Relaxed surfaces of Zn2RhFe3O8 (R-3m)

Miller indices refer to the conventional cell with roughly a = 6.0 Å, c = 14.6 Å. A slab's termination, or an adsorbate's site, needn't be the most stable one. Unless it was free, the lattice is the bulk crystal's, which may come from another functional.

A (01-12) slab with O added as an adsorbate (Fe24O65Rh8Zn16, net moment 2 μB), relaxed in r2SCAN+U with the first 30 atoms held:
113
Lattice="11.9541 0 0 0 11.972 0 0 0 22.7991" pbc="T T F"
Zn 1.513 0.007 6.596
Zn 7.492 5.979 6.596
O 3.245 0.001 6.919
O 11.737 0.001 6.929
O 3.175 2.916 6.886
O 11.797 2.915 6.871
O 5.822 3.073 6.872
O 9.153 3.068 6.887
O 5.762 5.984 6.93
O 9.223 5.984 6.92
O 5.819 8.901 6.871
O 9.152 8.902 6.886
O 3.177 9.054 6.888
O 11.799 9.058 6.873
O 5.79 0.001 7.041
Fe 4.629 1.582 7.048
Fe 10.355 1.585 7.049
Fe 4.378 4.4 7.049
Fe 10.605 4.406 7.049
O 11.768 5.988 7.041
Fe 4.378 7.567 7.049
Fe 10.603 7.57 7.048
Fe 4.625 10.391 7.048
Fe 10.355 10.388 7.048
O 3.225 5.985 7.084
O 9.201 11.97 7.085
Zn 7.479 2.948 7.871
Zn 1.499 3.041 7.87
Zn 1.501 8.933 7.868
Zn 7.475 9.026 7.868
Fe 8.922 0 9.008
O 4.487 1.391 9.019
O 10.431 1.377 9.026
O 4.443 4.603 9.035
O 10.455 4.602 9.019
Fe 2.955 5.981 9.023
O 4.441 7.371 9.036
O 10.456 7.373 9.019
O 4.486 10.581 9.018
O 10.431 10.59 9.029
Rh 11.953 11.969 9.028
Fe 3.025 0.004 9.117
O 1.539 1.363 9.08
O 7.482 1.406 9.122
O 1.494 4.579 9.125
O 7.5 4.628 9.084
Rh 5.956 5.99 9.054
Fe 8.987 5.986 9.121
Rh 11.948 5.988 9.078
O 1.5 7.388 9.115
O 7.499 7.353 9.091
O 1.544 10.609 9.076
O 7.482 10.566 9.124
Rh 5.981 11.97 9.072
Zn 4.499 3 10.135
Zn 10.463 2.984 10.119
Zn 4.519 8.974 10.137
Zn 10.434 8.985 10.152
O 0.19 11.966 11.025
O 2.925 0.001 11.105
O 8.819 0.006 11.14
Fe 7.404 1.496 11.125
Fe 1.422 4.464 11.105
O 6.096 6.007 11.075
O 8.859 5.988 11.103
Fe 1.438 7.498 11.089
Fe 7.462 10.452 11.124
O 6.108 11.953 11.141
Fe 1.543 1.471 11.24
O 0.108 2.943 11.188
O 6.1 3.008 11.189
O 8.837 2.973 11.238
Fe 7.457 4.527 11.226
O 0.104 5.987 11.178
O 2.791 5.98 11.167
Fe 7.499 7.485 11.209
O 0.132 9.015 11.168
O 6.115 8.974 11.201
Fe 1.553 10.493 11.217
O 2.863 3.03 11.252
O 2.88 8.934 11.253
O 8.853 8.995 11.288
Zn 10.582 11.96 12.102
Zn 4.49 5.985 12.291
Zn 4.483 0.001 12.384
Zn 10.37 5.981 12.387
Fe 11.826 9.111 13.133
O 1.452 10.275 13.148
O 7.475 1.646 13.202
O 1.424 1.696 13.164
Fe 11.768 2.835 13.153
Rh 3.024 2.958 13.213
Rh 8.994 3.007 13.196
Fe 5.876 3.06 13.171
O 7.444 4.28 13.151
O 7.461 7.724 13.166
Fe 5.878 8.921 13.181
Rh 3.044 9.009 13.213
O 7.519 10.361 13.229
O 4.542 1.68 13.318
O 1.411 4.239 13.25
O 4.488 4.349 13.343
O 10.53 4.296 13.325
O 4.508 7.621 13.346
O 1.429 7.722 13.252
O 10.518 7.691 13.286
O 4.554 10.296 13.325
O 10.41 10.421 13.319
O 10.353 1.487 13.37
Rh 8.981 8.976 13.424
Zn 8.428 0.038 13.521
Zn 1.56 5.979 13.561
O 8.92 8.994 15.161

A (01-12) slab with O2H added as an adsorbate (Fe24HO66Rh8Zn16, net moment 3 μB), relaxed in r2SCAN+U with the first 30 atoms held:
115
Lattice="11.9541 0 0 0 11.972 0 0 0 22.7991" pbc="T T F"
Zn 1.513 0.007 6.596
Zn 7.492 5.979 6.596
O 3.245 0.001 6.919
O 11.737 0.001 6.929
O 3.175 2.916 6.886
O 11.797 2.915 6.871
O 5.822 3.073 6.872
O 9.153 3.068 6.887
O 5.762 5.984 6.93
O 9.223 5.984 6.92
O 5.819 8.901 6.871
O 9.152 8.902 6.886
O 3.177 9.054 6.888
O 11.799 9.058 6.873
O 5.79 0.001 7.041
Fe 4.629 1.582 7.048
Fe 10.355 1.585 7.049
Fe 4.378 4.4 7.049
Fe 10.605 4.406 7.049
O 11.768 5.988 7.041
Fe 4.378 7.567 7.049
Fe 10.603 7.57 7.048
Fe 4.625 10.391 7.048
Fe 10.355 10.388 7.048
O 3.225 5.985 7.084
O 9.201 11.97 7.085
Zn 7.479 2.948 7.871
Zn 1.499 3.041 7.87
Zn 1.501 8.933 7.868
Zn 7.475 9.026 7.868
Rh 0.002 0.001 9.03
O 4.487 1.393 9.018
O 10.43 1.378 9.029
O 4.443 4.598 9.034
O 10.454 4.604 9.019
Fe 2.957 5.982 9.025
Rh 5.952 5.988 9.049
O 4.44 7.372 9.034
O 10.454 7.368 9.021
O 4.486 10.581 9.019
O 10.434 10.594 9.03
Fe 8.925 11.966 9.009
Fe 3.029 0.002 9.117
O 1.54 1.366 9.081
O 7.487 1.398 9.106
O 1.495 4.581 9.128
O 7.496 4.626 9.081
Fe 8.981 5.986 9.131
Rh 11.951 5.986 9.081
O 7.498 7.349 9.091
O 1.5 7.39 9.125
O 1.545 10.612 9.08
O 7.484 10.566 9.129
Rh 5.978 11.97 9.066
Zn 10.467 2.99 10.12
Zn 4.515 8.97 10.137
Zn 10.483 8.984 10.121
Zn 4.466 3.001 10.162
O 0.202 0.005 11.027
O 2.93 0.009 11.108
Fe 7.409 1.506 11.095
Fe 1.459 4.454 11.109
O 6.084 5.991 11.065
O 8.848 5.973 11.117
Fe 1.444 7.493 11.106
Fe 7.424 10.473 11.14
O 6.096 11.969 11.133
O 8.818 0.012 11.159
Fe 1.555 1.495 11.219
O 0.107 2.953 11.194
O 6.102 2.978 11.182
O 8.829 2.981 11.229
Fe 7.432 4.51 11.216
O 0.118 5.977 11.181
O 2.804 5.978 11.17
Fe 7.469 7.454 11.237
O 0.132 9.018 11.183
O 6.112 8.973 11.199
O 8.854 8.999 11.238
Fe 1.556 10.498 11.237
O 2.86 3.022 11.27
O 2.88 8.938 11.257
Zn 10.607 11.969 12.115
Zn 4.5 5.95 12.307
Zn 4.488 0.002 12.366
Zn 10.384 5.985 12.384
Fe 5.933 2.983 13.14
O 7.352 4.253 13.145
Fe 11.804 9.118 13.149
O 1.43 1.714 13.157
O 7.432 1.657 13.183
Fe 11.765 2.847 13.157
Rh 8.954 3.023 13.191
O 4.564 4.239 13.244
O 7.456 7.72 13.163
Fe 5.884 8.913 13.179
Rh 3.049 9.003 13.217
Rh 9.019 8.983 13.197
O 1.459 10.272 13.16
O 7.517 10.37 13.208
Rh 3.011 2.97 13.34
O 1.404 4.249 13.285
O 10.507 4.293 13.326
O 4.512 7.604 13.34
O 1.43 7.726 13.259
O 10.543 7.672 13.322
O 4.558 10.299 13.325
O 10.326 1.516 13.364
O 4.573 1.681 13.375
O 10.415 10.458 13.356
Zn 8.439 0.047 13.472
Zn 1.494 5.989 13.602
H 4.242 1.583 14.991
O 2.977 2.925 15.23
O 3.784 1.962 15.805

A (01-12) slab with O2H added as an adsorbate (Fe24HO66Rh8Zn16, net moment 1 μB), relaxed in r2SCAN+U with the first 30 atoms held:
115
Lattice="11.9541 0 0 0 11.972 0 0 0 22.7991" pbc="T T F"
Zn 1.513 0.007 6.596
Zn 7.492 5.979 6.596
O 3.245 0.001 6.919
O 11.737 0.001 6.929
O 3.175 2.916 6.886
O 11.797 2.915 6.871
O 5.822 3.073 6.872
O 9.153 3.068 6.887
O 5.762 5.984 6.93
O 9.223 5.984 6.92
O 5.819 8.901 6.871
O 9.152 8.902 6.886
O 3.177 9.054 6.888
O 11.799 9.058 6.873
O 5.79 0.001 7.041
Fe 4.629 1.582 7.048
Fe 10.355 1.585 7.049
Fe 4.378 4.4 7.049
Fe 10.605 4.406 7.049
O 11.768 5.988 7.041
Fe 4.378 7.567 7.049
Fe 10.603 7.57 7.048
Fe 4.625 10.391 7.048
Fe 10.355 10.388 7.048
O 3.225 5.985 7.084
O 9.201 11.97 7.085
Zn 7.479 2.948 7.871
Zn 1.499 3.041 7.87
Zn 1.501 8.933 7.868
Zn 7.475 9.026 7.868
Fe 8.938 0 9.019
Rh 11.937 0.003 9.049
O 4.486 1.388 9.021
O 10.423 1.388 9.032
O 4.447 4.596 9.034
O 10.461 4.601 9.019
Fe 2.961 5.984 9.016
Rh 5.959 5.984 9.047
O 4.446 7.371 9.031
O 10.46 7.37 9.019
O 4.484 10.588 9.018
O 10.424 10.588 9.031
Fe 3.013 0.002 9.113
Rh 5.978 0.001 9.074
O 1.526 1.365 9.084
O 7.485 1.402 9.112
O 1.502 4.581 9.115
O 7.506 4.625 9.081
Rh 0.001 5.985 9.076
Fe 8.987 5.986 9.118
O 7.504 7.348 9.081
O 1.503 7.391 9.112
O 1.526 10.612 9.079
O 7.483 10.568 9.114
Zn 10.482 2.99 10.134
Zn 4.499 8.975 10.13
Zn 10.476 8.984 10.128
Zn 4.48 2.997 10.165
O 0.125 0.01 11.065
Fe 7.427 1.52 11.088
Fe 1.473 4.453 11.089
O 2.805 5.99 11.141
O 6.1 5.989 11.061
O 8.876 5.985 11.098
Fe 1.444 7.501 11.088
Fe 7.426 10.453 11.09
O 2.893 11.969 11.09
O 8.787 0 11.159
Fe 1.519 1.477 11.22
O 0.133 2.972 11.187
O 6.123 3.014 11.175
Fe 7.478 4.522 11.233
O 0.133 5.974 11.172
Fe 7.483 7.448 11.23
O 0.129 9.001 11.177
O 6.109 8.957 11.177
Fe 1.5 10.512 11.226
O 6.105 11.97 11.165
O 2.871 3.015 11.279
O 8.854 2.967 11.256
O 2.87 8.949 11.251
O 8.85 9.006 11.251
Zn 4.488 6.013 12.239
Zn 10.482 0.001 12.268
Zn 10.405 5.985 12.369
Zn 4.419 11.964 12.358
O 1.474 10.279 13.147
O 1.495 1.702 13.16
O 4.561 1.684 13.249
Fe 11.84 2.887 13.163
Rh 9.034 3.029 13.215
Fe 5.875 3.095 13.169
O 7.451 4.292 13.158
O 7.452 7.68 13.151
Fe 5.864 8.869 13.154
Rh 9.033 8.942 13.21
Rh 3.054 9.016 13.21
Fe 11.838 9.093 13.155
O 7.444 1.73 13.256
Rh 3.045 2.971 13.33
O 1.456 4.259 13.279
O 10.549 4.316 13.324
O 4.478 4.368 13.26
O 1.458 7.724 13.255
O 10.552 7.656 13.321
O 7.444 10.236 13.252
O 4.572 10.3 13.313
O 10.468 1.606 13.365
O 4.487 7.591 13.364
O 10.462 10.371 13.365
Zn 1.629 5.994 13.584
Zn 7.676 11.969 13.555
O 3.051 3.033 15.211
O 4.371 2.898 15.741
H 4.288 3.438 16.542

A (01-12) slab with O2H added as an adsorbate (Fe24HO66Rh8Zn16, net moment 1 μB), relaxed in r2SCAN+U with the first 30 atoms held:
115
Lattice="11.9541 0 0 0 11.972 0 0 0 22.7991" pbc="T T F"
Zn 1.513 0.007 6.596
Zn 7.492 5.979 6.596
O 3.245 0.001 6.919
O 11.737 0.001 6.929
O 3.175 2.916 6.886
O 11.797 2.915 6.871
O 5.822 3.073 6.872
O 9.153 3.068 6.887
O 5.762 5.984 6.93
O 9.223 5.984 6.92
O 5.819 8.901 6.871
O 9.152 8.902 6.886
O 3.177 9.054 6.888
O 11.799 9.058 6.873
O 5.79 0.001 7.041
Fe 4.629 1.582 7.048
Fe 10.355 1.585 7.049
Fe 4.378 4.4 7.049
Fe 10.605 4.406 7.049
O 11.768 5.988 7.041
Fe 4.378 7.567 7.049
Fe 10.603 7.57 7.048
Fe 4.625 10.391 7.048
Fe 10.355 10.388 7.048
O 3.225 5.985 7.084
O 9.201 11.97 7.085
Zn 7.479 2.948 7.871
Zn 1.499 3.041 7.87
Zn 1.501 8.933 7.868
Zn 7.475 9.026 7.868
O 4.478 1.383 9.019
O 10.419 1.38 9.033
O 4.452 4.604 9.025
O 10.456 4.601 9.015
Fe 2.941 5.994 9.006
Rh 5.967 5.989 9.038
O 4.453 7.373 9.026
O 10.461 7.381 9.02
O 4.48 10.588 9.022
O 10.424 10.583 9.038
Fe 8.937 11.967 9.021
Rh 5.972 0.002 9.08
O 1.525 1.358 9.093
O 7.48 1.401 9.113
O 1.498 4.581 9.106
O 7.512 4.626 9.082
Fe 8.997 5.995 9.118
Rh 11.953 5.99 9.07
O 1.496 7.398 9.135
O 7.51 7.354 9.083
O 1.525 10.607 9.099
O 7.477 10.569 9.12
Fe 3.012 11.966 9.132
Rh 11.936 11.969 9.057
Zn 4.467 3.003 10.136
Zn 10.471 2.99 10.12
Zn 4.497 8.972 10.128
Zn 10.498 8.982 10.147
O 6.13 5.999 11.044
Fe 7.413 1.519 11.085
Fe 1.462 4.48 11.095
O 0.119 5.978 11.135
O 2.841 5.98 11.092
O 8.889 5.991 11.104
Fe 7.414 10.458 11.094
O 0.122 11.965 11.08
O 2.882 11.97 11.12
O 6.083 0.008 11.184
O 8.774 0.002 11.171
Fe 1.503 1.475 11.211
O 0.126 2.966 11.162
O 6.103 3.024 11.166
Fe 7.497 4.527 11.217
Fe 1.464 7.455 11.16
Fe 7.507 7.461 11.239
O 0.143 8.969 11.213
O 6.102 8.955 11.188
Fe 1.498 10.491 11.245
O 2.87 2.97 11.264
O 8.844 2.965 11.25
O 2.879 8.944 11.264
O 8.855 9.02 11.259
Zn 4.527 6.05 12.149
Zn 10.475 11.965 12.288
Zn 4.393 0.04 12.419
Zn 10.446 5.992 12.373
Fe 11.827 2.929 13.13
Fe 5.846 3.128 13.131
O 7.427 4.296 13.148
O 1.454 4.365 13.123
O 7.406 1.742 13.249
O 1.481 1.775 13.167
Rh 9.011 3.031 13.209
O 4.436 4.437 13.234
O 7.441 7.693 13.16
Fe 5.847 8.875 13.161
Rh 9.034 8.946 13.219
Rh 3.057 8.985 13.222
Fe 11.864 9.045 13.186
O 1.476 10.235 13.174
O 10.465 1.625 13.347
O 4.513 1.75 13.337
Rh 2.982 3.069 13.308
O 10.52 4.319 13.325
O 1.552 7.583 13.259
O 10.544 7.654 13.343
O 7.434 10.237 13.26
O 4.561 10.312 13.329
O 4.477 7.553 13.39
O 10.491 10.344 13.362
Zn 7.616 0.006 13.543
Zn 2.215 5.94 13.855
O 2.876 3.298 15.181
O 2.876 4.789 15.474
H 2.296 4.772 16.248

A (01-12) slab with O2H added as an adsorbate (Fe24HO66Rh8Zn16, net moment 3 μB), relaxed in r2SCAN+U with the first 30 atoms held:
115
Lattice="11.9541 0 0 0 11.972 0 0 0 22.7991" pbc="T T F"
Zn 1.513 0.007 6.596
Zn 7.492 5.979 6.596
O 3.245 0.001 6.919
O 11.737 0.001 6.929
O 3.175 2.916 6.886
O 11.797 2.915 6.871
O 5.822 3.073 6.872
O 9.153 3.068 6.887
O 5.762 5.984 6.93
O 9.223 5.984 6.92
O 5.819 8.901 6.871
O 9.152 8.902 6.886
O 3.177 9.054 6.888
O 11.799 9.058 6.873
O 5.79 0.001 7.041
Fe 4.629 1.582 7.048
Fe 10.355 1.585 7.049
Fe 4.378 4.4 7.049
Fe 10.605 4.406 7.049
O 11.768 5.988 7.041
Fe 4.378 7.567 7.049
Fe 10.603 7.57 7.048
Fe 4.625 10.391 7.048
Fe 10.355 10.388 7.048
O 3.225 5.985 7.084
O 9.201 11.97 7.085
Zn 7.479 2.948 7.871
Zn 1.499 3.041 7.87
Zn 1.501 8.933 7.868
Zn 7.475 9.026 7.868
O 4.487 1.377 9.017
O 10.418 1.386 9.035
O 4.46 4.608 9.023
O 10.454 4.601 9.018
Fe 2.942 5.994 9.01
Rh 5.968 5.993 9.036
O 4.455 7.376 9.024
O 10.454 7.379 9.023
O 4.478 10.59 9.021
O 10.422 10.581 9.039
Fe 8.945 11.965 9.018
Fe 3.002 0.003 9.132
Rh 11.935 0 9.06
O 1.52 1.356 9.088
O 7.478 1.4 9.105
O 1.497 4.588 9.106
O 7.501 4.618 9.096
Fe 8.997 5.991 9.121
Rh 11.952 5.992 9.071
O 1.499 7.398 9.138
O 7.515 7.353 9.085
O 1.524 10.609 9.1
O 7.482 10.566 9.119
Rh 5.974 11.968 9.076
Zn 4.464 3.002 10.117
Zn 10.479 2.993 10.133
Zn 4.495 8.974 10.129
Zn 10.505 8.981 10.145
O 6.126 6.003 11.039
O 0.124 0.005 11.085
Fe 7.428 1.512 11.065
Fe 1.484 4.473 11.103
O 0.126 5.978 11.137
O 2.859 5.981 11.098
O 8.876 5.977 11.115
Fe 7.43 10.452 11.093
O 2.886 11.971 11.121
O 6.092 0.001 11.182
O 8.777 0.008 11.162
Fe 1.511 1.489 11.249
O 0.124 2.977 11.181
O 2.871 2.967 11.2
O 6.079 2.991 11.202
O 8.824 2.976 11.24
Fe 7.477 4.531 11.214
Fe 1.472 7.45 11.163
Fe 7.504 7.462 11.238
O 0.148 8.971 11.21
O 6.106 8.958 11.184
Fe 1.493 10.497 11.242
O 2.879 8.946 11.267
O 8.859 9.017 11.259
Zn 4.532 6.034 12.177
Zn 10.466 0.015 12.302
Zn 4.406 0.023 12.377
Zn 10.449 5.988 12.368
Fe 5.831 3.063 13.086
O 7.3 4.254 13.139
O 1.476 4.371 13.12
O 1.496 1.806 13.193
O 7.325 1.759 13.207
Fe 11.849 2.944 13.154
Rh 8.959 3.037 13.202
O 4.611 4.377 13.21
O 7.446 7.697 13.159
Fe 5.846 8.872 13.157
Rh 3.057 8.988 13.225
Rh 9.035 8.958 13.22
Fe 11.864 9.052 13.181
O 1.48 10.241 13.173
O 10.437 1.67 13.333
O 4.588 1.755 13.332
Rh 3.052 3.094 13.257
O 10.483 4.309 13.325
O 1.531 7.6 13.264
O 10.539 7.66 13.332
O 7.421 10.246 13.264
O 4.564 10.317 13.331
O 4.485 7.557 13.379
O 10.495 10.353 13.355
Zn 7.439 0.02 13.547
Zn 2.071 5.957 13.941
O 2.98 3.383 15.186
O 2.979 4.9 15.415
H 2.559 4.899 16.284

A (01-12) slab with O2H added as an adsorbate (Fe24HO66Rh8Zn16, net moment 1 μB), relaxed in r2SCAN+U with the first 30 atoms held:
115
Lattice="11.9541 0 0 0 11.972 0 0 0 22.7991" pbc="T T F"
Zn 1.513 0.007 6.596
Zn 7.492 5.979 6.596
O 3.245 0.001 6.919
O 11.737 0.001 6.929
O 3.175 2.916 6.886
O 11.797 2.915 6.871
O 5.822 3.073 6.872
O 9.153 3.068 6.887
O 5.762 5.984 6.93
O 9.223 5.984 6.92
O 5.819 8.901 6.871
O 9.152 8.902 6.886
O 3.177 9.054 6.888
O 11.799 9.058 6.873
O 5.79 0.001 7.041
Fe 4.629 1.582 7.048
Fe 10.355 1.585 7.049
Fe 4.378 4.4 7.049
Fe 10.605 4.406 7.049
O 11.768 5.988 7.041
Fe 4.378 7.567 7.049
Fe 10.603 7.57 7.048
Fe 4.625 10.391 7.048
Fe 10.355 10.388 7.048
O 3.225 5.985 7.084
O 9.201 11.97 7.085
Zn 7.479 2.948 7.871
Zn 1.499 3.041 7.87
Zn 1.501 8.933 7.868
Zn 7.475 9.026 7.868
Rh 0.003 0.001 9.028
O 4.487 1.392 9.017
O 10.432 1.377 9.028
O 4.441 4.6 9.034
O 10.454 4.604 9.019
Fe 2.953 5.985 9.022
O 4.441 7.37 9.034
O 10.455 7.37 9.02
O 4.487 10.58 9.018
O 10.434 10.595 9.028
Fe 8.921 11.969 9.009
Rh 5.978 0.001 9.07
O 1.542 1.364 9.077
O 7.484 1.403 9.122
O 1.494 4.581 9.125
O 7.498 4.622 9.09
Rh 5.953 5.985 9.053
Fe 8.983 5.989 9.127
Rh 11.95 5.986 9.08
O 7.498 7.347 9.089
O 1.497 7.393 9.124
O 1.544 10.61 9.08
O 7.482 10.566 9.127
Fe 3.03 11.97 9.116
Zn 10.476 2.988 10.118
Zn 4.506 8.97 10.137
Zn 10.475 8.987 10.119
Zn 4.475 3.001 10.154
O 0.205 0.007 11.022
O 2.931 0.004 11.106
O 6.093 0 11.139
Fe 7.423 1.492 11.125
Fe 1.464 4.455 11.106
O 6.084 5.983 11.072
O 8.858 5.982 11.11
Fe 1.43 7.498 11.106
Fe 7.417 10.47 11.134
O 8.823 11.97 11.149
Fe 1.563 1.495 11.211
O 0.118 2.955 11.189
O 6.102 2.985 11.192
O 8.845 2.972 11.237
Fe 7.46 4.514 11.219
O 0.116 5.976 11.179
O 2.797 5.988 11.159
Fe 7.464 7.451 11.234
O 0.12 9.024 11.187
O 6.106 8.969 11.197
O 8.847 8.997 11.238
Fe 1.553 10.499 11.24
O 2.872 3.027 11.276
O 2.872 8.939 11.258
Zn 10.61 0.002 12.106
Zn 4.475 5.99 12.292
Zn 10.386 5.986 12.386
Zn 4.478 11.969 12.378
O 1.445 1.7 13.149
O 7.495 1.62 13.203
Fe 11.783 2.851 13.153
Fe 5.9 3.043 13.163
Rh 9.002 3.001 13.195
O 7.439 4.266 13.153
O 7.449 7.704 13.159
Fe 5.884 8.918 13.179
Rh 3.035 9.01 13.22
Rh 9.007 8.97 13.196
Fe 11.787 9.128 13.152
O 1.44 10.275 13.163
O 7.499 10.347 13.204
Rh 3 2.967 13.348
O 1.409 4.251 13.281
O 4.495 4.313 13.281
O 10.53 4.298 13.326
O 4.502 7.621 13.347
O 1.421 7.728 13.255
O 10.539 7.673 13.326
O 4.549 10.296 13.332
O 10.381 1.508 13.361
O 4.548 1.644 13.42
O 10.381 10.47 13.363
Zn 8.466 11.969 13.49
Zn 1.514 5.991 13.6
H 4.141 1.495 14.99
O 2.932 2.888 15.239
O 3.663 1.861 15.804

A (01-12) slab with OH added as an adsorbate (Fe24HO65Rh8Zn16, net moment 3 μB), relaxed in r2SCAN+U with the first 30 atoms held:
114
Lattice="11.9541 0 0 0 11.972 0 0 0 22.7991" pbc="T T F"
Zn 1.513 0.007 6.596
Zn 7.492 5.979 6.596
O 3.245 0.001 6.919
O 11.737 0.001 6.929
O 3.175 2.916 6.886
O 11.797 2.915 6.871
O 5.822 3.073 6.872
O 9.153 3.068 6.887
O 5.762 5.984 6.93
O 9.223 5.984 6.92
O 5.819 8.901 6.871
O 9.152 8.902 6.886
O 3.177 9.054 6.888
O 11.799 9.058 6.873
O 5.79 0.001 7.041
Fe 4.629 1.582 7.048
Fe 10.355 1.585 7.049
Fe 4.378 4.4 7.049
Fe 10.605 4.406 7.049
O 11.768 5.988 7.041
Fe 4.378 7.567 7.049
Fe 10.603 7.57 7.048
Fe 4.625 10.391 7.048
Fe 10.355 10.388 7.048
O 3.225 5.985 7.084
O 9.201 11.97 7.085
Zn 7.479 2.948 7.871
Zn 1.499 3.041 7.87
Zn 1.501 8.933 7.868
Zn 7.475 9.026 7.868
Fe 8.943 0.006 9.022
Rh 11.936 0 9.043
O 4.484 1.384 9.018
O 10.43 1.396 9.039
O 4.445 4.597 9.031
O 10.469 4.592 9.026
Fe 2.962 5.988 9.018
Rh 5.958 5.984 9.05
O 4.446 7.373 9.031
O 10.457 7.368 9.019
O 4.48 10.589 9.02
O 10.423 10.586 9.03
Fe 3.009 0.005 9.122
O 1.518 1.37 9.089
O 7.481 1.401 9.116
O 1.502 4.581 9.106
O 7.499 4.623 9.082
Rh 0.001 5.989 9.071
Fe 8.988 5.974 9.116
O 7.505 7.344 9.081
O 1.505 7.393 9.114
O 1.53 10.613 9.079
O 7.486 10.57 9.114
Rh 5.978 11.971 9.076
Zn 4.504 2.995 10.134
Zn 4.504 8.975 10.13
Zn 10.483 8.982 10.129
Zn 10.507 2.988 10.181
O 2.888 0.01 11.104
Fe 7.432 1.518 11.095
Fe 1.453 4.469 11.075
O 2.815 5.988 11.139
O 6.093 5.98 11.067
O 8.87 5.981 11.096
Fe 1.464 7.506 11.094
Fe 7.433 10.451 11.089
O 0.126 11.965 11.05
O 8.791 0.002 11.162
Fe 1.477 1.473 11.224
O 2.872 3.004 11.241
O 6.106 3.005 11.189
O 8.839 2.966 11.23
Fe 7.476 4.518 11.244
O 0.136 6 11.157
Fe 7.477 7.443 11.223
O 0.138 9.002 11.176
O 6.113 8.956 11.175
O 8.852 9.004 11.249
Fe 1.51 10.509 11.232
O 6.105 11.968 11.172
O 0.134 2.993 11.282
O 2.878 8.955 11.257
Zn 10.497 0.027 12.255
Zn 4.485 5.972 12.277
Zn 10.418 5.991 12.332
Zn 4.419 11.969 12.372
O 1.422 1.693 13.142
O 7.464 7.68 13.145
Fe 11.831 9.098 13.15
O 10.561 1.724 13.205
Rh 3.021 2.945 13.205
Rh 9.049 3.028 13.184
Fe 5.859 3.091 13.169
O 1.448 4.26 13.158
O 7.444 4.277 13.164
O 10.574 4.261 13.186
Fe 5.864 8.857 13.153
Rh 9.035 8.949 13.207
Rh 3.053 9.003 13.218
O 1.476 10.272 13.155
O 4.545 1.667 13.33
O 7.436 1.728 13.272
Fe 11.934 2.952 13.279
O 1.448 7.714 13.268
O 10.55 7.654 13.303
O 7.432 10.228 13.258
O 4.569 10.29 13.312
O 4.464 4.353 13.351
O 4.49 7.582 13.362
O 10.466 10.392 13.351
Zn 1.554 5.977 13.602
Zn 7.573 11.963 13.563
O 0.077 2.966 15.071
H 0.232 2.048 15.326

A (01-12) slab with OH added as an adsorbate (Fe24HO65Rh8Zn16, net moment 1 μB), relaxed in r2SCAN+U with the first 30 atoms held:
114
Lattice="11.9541 0 0 0 11.972 0 0 0 22.7991" pbc="T T F"
Zn 1.513 0.007 6.596
Zn 7.492 5.979 6.596
O 3.245 0.001 6.919
O 11.737 0.001 6.929
O 3.175 2.916 6.886
O 11.797 2.915 6.871
O 5.822 3.073 6.872
O 9.153 3.068 6.887
O 5.762 5.984 6.93
O 9.223 5.984 6.92
O 5.819 8.901 6.871
O 9.152 8.902 6.886
O 3.177 9.054 6.888
O 11.799 9.058 6.873
O 5.79 0.001 7.041
Fe 4.629 1.582 7.048
Fe 10.355 1.585 7.049
Fe 4.378 4.4 7.049
Fe 10.605 4.406 7.049
O 11.768 5.988 7.041
Fe 4.378 7.567 7.049
Fe 10.603 7.57 7.048
Fe 4.625 10.391 7.048
Fe 10.355 10.388 7.048
O 3.225 5.985 7.084
O 9.201 11.97 7.085
Zn 7.479 2.948 7.871
Zn 1.499 3.041 7.87
Zn 1.501 8.933 7.868
Zn 7.475 9.026 7.868
Fe 8.941 -0.001 9.015
Rh 11.936 -0.001 9.045
O 4.487 1.386 9.018
O 10.423 1.388 9.034
O 4.449 4.598 9.031
O 10.462 4.596 9.023
Fe 2.951 5.974 9.028
Rh 5.957 5.985 9.047
O 4.447 7.368 9.03
O 10.459 7.375 9.02
O 4.483 10.591 9.018
O 10.421 10.584 9.032
Fe 3.003 0.011 9.128
Rh 5.978 0 9.073
O 1.524 1.359 9.071
O 7.484 1.404 9.109
O 1.502 4.581 9.12
O 7.504 4.621 9.082
Rh 0.002 5.987 9.073
Fe 8.999 5.989 9.107
O 7.503 7.346 9.079
O 1.505 7.392 9.115
O 1.527 10.609 9.082
O 7.482 10.568 9.113
Zn 4.492 2.996 10.133
Zn 4.495 8.975 10.125
Zn 10.489 8.986 10.135
Zn 10.538 2.983 10.164
O 2.894 0.002 11.098
Fe 7.421 1.507 11.079
Fe 1.409 4.434 11.119
O 2.813 5.988 11.143
O 6.095 5.983 11.066
O 8.863 5.985 11.087
Fe 1.464 7.492 11.097
Fe 7.417 10.454 11.088
O 0.121 11.962 11.058
O 6.098 0.002 11.164
O 0.15 2.962 11.23
O 6.113 3.012 11.178
O 8.852 2.975 11.229
Fe 7.471 4.525 11.184
O 0.126 5.993 11.158
Fe 7.475 7.452 11.217
O 0.141 8.997 11.183
O 6.105 8.957 11.178
O 8.847 9.003 11.244
Fe 1.514 10.513 11.229
O 8.782 11.969 11.155
Fe 1.46 1.487 11.259
O 2.888 3.007 11.266
O 2.877 8.952 11.259
Zn 10.493 0.016 12.244
Zn 4.482 5.987 12.261
Zn 10.416 5.998 12.326
Zn 4.415 11.971 12.373
O 7.512 4.266 13.135
O 7.455 7.681 13.144
O 1.556 1.634 13.171
O 7.501 1.731 13.229
Rh 3.075 2.952 13.222
Fe 5.881 3.085 13.151
Rh 9.082 3.061 13.176
O 1.514 4.276 13.192
Fe 5.864 8.874 13.158
Rh 9.031 8.937 13.2
Rh 3.053 9.012 13.218
Fe 11.846 9.089 13.155
O 7.456 10.247 13.243
O 1.476 10.275 13.157
O 10.418 1.62 13.331
O 4.594 1.667 13.33
O 10.517 4.315 13.262
O 4.521 4.372 13.346
O 1.463 7.714 13.268
O 10.543 7.656 13.302
O 4.571 10.296 13.316
O 10.455 10.371 13.343
O 4.491 7.591 13.362
Zn 7.8 0 13.542
Fe 0.01 2.861 13.598
Zn 1.693 5.987 13.616
O 0.221 3.007 15.438
H 0.404 2.164 15.861
